Relaxed point defects in GeSi3Hf2 (I-4m2)

Each is one defect in a periodic cell, named by the atoms that it adds and removes. Nearby atoms may have rearranged, and its site needn't be the most stable one. Unless it was free, the lattice is the bulk crystal's, which may come from another functional.

One interstitial H atom (Ge4HHf8Si12), relaxed in r2SCAN with the lattice free:
25
Lattice="3.6898 3.6891 -0.0012 1.8422 -1.8463 14.7439 0.0078 0.001 -29.4888" pbc="T T T"
Si 0.027 -0.011 -25.011
Hf 1.852 1.845 -24.223
H 3.257 1.839 -20.675
Hf 0.02 0.007 -20.012
Si 1.87 -0.007 -17.658
Hf 3.709 1.844 -16.918
Ge 0.02 -0.002 -14.731
Ge 1.867 1.842 -14.731
Hf 1.867 -0.002 -12.547
Si 3.713 1.841 -11.797
Si 1.867 1.854 -10.267
Hf 0.04 -0.002 -9.503
Si 1.866 -0.002 -7.38
Si 3.69 1.864 -7.39
Hf 1.864 1.833 -5.267
Si 0.028 -0.003 -4.45
Si 3.683 -0.003 -4.414
Si 3.709 1.847 -2.913
Hf 1.862 -0.004 -2.171
Ge 0.016 0 0.012
Ge 1.861 1.844 0.014
Hf 3.711 1.844 2.197
Si 1.864 0 2.947
Si 3.722 1.839 7.228
Si 1.841 -0.025 7.353
